Relaxed crystal structures

CdAu2GeS4 (Pna21), relaxed in r2SCAN:
{"group": "Pna2_1", "cell": {"a": 14.08, "b": 8.464, "c": 6.532}, "sites": [["Au", "4a", 0.0402, 0.3686, 0], ["Au", "4a", 0.1168, 1.0815, 0.2525], ["Cd", "4a", 0.14, 0.4671, 0.4067], ["Ge", "4a", 0.1007, 0.7501, 0.8896], ["S", "4a", 0.047, 0.2169, 0.5212], ["S", "4a", 0.1062, 0.754, 0.5442], ["S", "4a", 0.1724, 0.5303, 0.0026], ["S", "4a", 0.179, 0.9724, -0.0403]]}

Ag2CdSiS4 (Pna21), relaxed in r2SCAN:
{"group": "Pna2_1", "cell": {"a": 13.64, "b": 7.946, "c": 6.591}, "sites": [["Ag", "4a", 0.074, 0.2388, 0], ["Ag", "4a", 0.1583, 1.0002, 0.4813], ["Cd", "4a", 0.1566, 0.4875, 0.4883], ["Si", "4a", 0.0916, 0.7423, 0.998], ["S", "4a", 0.0545, 0.2424, 0.6128], ["S", "4a", 0.0935, 0.7446, 0.675], ["S", "4a", 0.1625, 0.5191, 0.1038], ["S", "4a", 0.1642, 0.9656, 0.1018]]}

Ag2CdGeSe4 (Pna21), relaxed in r2SCAN:
{"group": "Pna2_1", "cell": {"a": 14.496, "b": 8.41, "c": 6.944}, "sites": [["Ag", "4a", 0.0751, 0.2485, 0], ["Ag", "4a", 0.1608, 1.0014, 0.4748], ["Cd", "4a", 0.1578, 0.487, 0.4896], ["Ge", "4a", 0.0899, 0.7433, 0.9939], ["Se", "4a", 0.063, 0.2397, 0.6159], ["Se", "4a", 0.0923, 0.7482, 0.6518], ["Se", "4a", 0.1665, 0.5111, 0.106], ["Se", "4a", 0.1649, 0.98, 0.0997]]}

Ag2HgSiS4 (Pna21), relaxed in r2SCAN:
{"group": "Pna2_1", "cell": {"a": 13.655, "b": 7.936, "c": 6.618}, "sites": [["Ag", "4a", 0.073, 0.2363, 0], ["Ag", "4a", 0.156, 0.0009, 0.4749], ["Hg", "4a", 0.1525, 0.4843, 0.4739], ["Si", "4a", 0.0927, 0.7434, 0.9947], ["S", "4a", 0.0525, 0.2407, 0.6142], ["S", "4a", 0.0939, 0.7453, 0.6734], ["S", "4a", 0.1639, 0.5175, 0.0942], ["S", "4a", 0.1655, 0.9659, 0.0985]]}
